Relaxed structures from a DFT study of the gas-phase ligand exchange Ir(MeCp)(cod) + Al(CH3)3 → Ir(CH3)(cod) + Al(MeCp)(CH3)2; cod: 1,5-cyclooctadiene

They can include metastable forms and fragments. Learned potentials proposed many of the starting structures.

The products' complex (1 Al, 17 C, 28 H and 1 Ir atoms, singlet), relaxed in ωB97X-D3(BJ):
47
pbc="F F F"
Ir -0.83 0.097 0.057
C 1.46 -3.677 -2.104
H 1.635 -3.991 -1.061
H 2.444 -3.466 -2.551
H 1.009 -4.527 -2.638
C 0.568 -2.47 -2.156
C -0.836 -2.476 -2.201
H -1.461 -3.371 -2.186
C -1.305 -1.149 -2.171
H -2.35 -0.837 -2.256
C -0.188 -0.263 -2.095
H -0.171 0.737 -2.531
C 1.004 -1.124 -2.077
H 1.989 -0.785 -2.418
C -1.672 1.993 -0.62
H -1.93 1.883 -1.681
C -0.33 2.236 -0.312
H 0.369 2.269 -1.149
C 0.148 2.95 0.944
H -0.604 3.693 1.249
H 1.055 3.522 0.696
C 0.461 1.984 2.1
H 1.526 1.712 2.07
H 0.3 2.477 3.076
C -0.345 0.703 2.04
H 0.111 -0.132 2.582
C -1.753 0.666 1.884
H -2.269 -0.212 2.287
C -2.611 1.92 1.753
H -2.144 2.749 2.306
H -3.581 1.745 2.241
C -2.85 2.311 0.283
H -3.718 1.75 -0.099
H -3.119 3.38 0.203
Al 1.557 -0.494 -0.064
C 2.797 0.997 -0.454
H 2.477 1.661 -1.274
H 3.764 0.555 -0.761
H 3.02 1.637 0.417
C -0.867 -1.862 0.755
H -1.93 -2.144 0.621
H -0.289 -2.616 0.201
H -0.631 -1.97 1.827
C 2.374 -1.825 1.126
H 3.395 -2.057 0.772
H 1.828 -2.774 1.23
H 2.49 -1.404 2.141
